Relaxed crystal structures

NaMnF3 (Imma), relaxed in r2SCAN:
{"group": "Imma", "cell": {"a": 5.775, "b": 7.992, "c": 5.605}, "sites": [["Mn", "4a", 0, 0, 0], ["Na", "4e", 0, 0.25, 0.5345], ["F", "4e", 0, 0.25, 0.1334], ["F", "8g", 0.25, 0.9274, 0.25]]}

LiMnP (P4222), relaxed in r2SCAN:
{"group": "P4_222", "cell": {"a": 5.788, "c": 5.761}, "sites": [["Mn", "2a", 0, 0, 0], ["Mn", "2d", 0, 0.5, 0.5], ["Li", "2b", 0.5, 0.5, 0], ["Li", "2c", 0, 0.5, 0], ["P", "4n", 0.2407, 0.2407, 0.25]]}

NaMn2PO (P4mm), relaxed in r2SCAN:
{"group": "P4mm", "cell": {"a": 3.872, "c": 5.786}, "sites": [["Mn", "2c", 0.5, 0, 0], ["P", "1a", 0, 0, 0.2523], ["O", "1b", 0.5, 0.5, 0.8622], ["Na", "1b", 0.5, 0.5, 0.47]]}

NaMnO2 (C2/c), relaxed in r2SCAN:
{"group": "C2/c", "cell": {"a": 10.787, "b": 3.128, "c": 5.086, "beta": 101.34}, "sites": [["Mn", "4c", 0.25, 0.25, 0], ["Na", "4e", 0, 0.2225, 0.25], ["O", "8f", 0.3506, 0.7993, 0.8522]]}

NaMnO2 (P21/c), relaxed in r2SCAN:
{"group": "P2_1/c", "cell": {"a": 5.498, "b": 3.134, "c": 5.08, "beta": 105.45}, "sites": [["Mn", "2a", 0, 0, 0], ["Na", "2d", 0.5, 0, 0.5], ["O", "4e", 0.2004, 0.5427, 0.2473]]}

NaMnO2 (C2/c), relaxed in r2SCANh:
{"group": "C2/c", "cell": {"a": 10.771, "b": 3.12, "c": 5.077, "beta": 101.32}, "sites": [["Mn", "4c", 0.25, 0.25, 0], ["Na", "4e", 0, 0.223, 0.25], ["O", "8f", 0.3504, 0.7993, 0.8523]]}

NaMnS2 (I-42d), relaxed in r2SCAN:
{"group": "I-42d", "cell": {"a": 6.653, "c": 7.56}, "sites": [["Mn", "4a", 0, 0, 0], ["Na", "4b", 0, 0, 0.5], ["S", "8d", 0.1863, 0.25, 0.125]]}

NaMnO2 (I-42d), relaxed in r2SCAN:
{"group": "I-42d", "cell": {"a": 5.485, "c": 6.353}, "sites": [["Mn", "4a", 0, 0, 0], ["Na", "4b", 0, 0, 0.5], ["O", "8d", 0.1826, 0.25, 0.125]]}
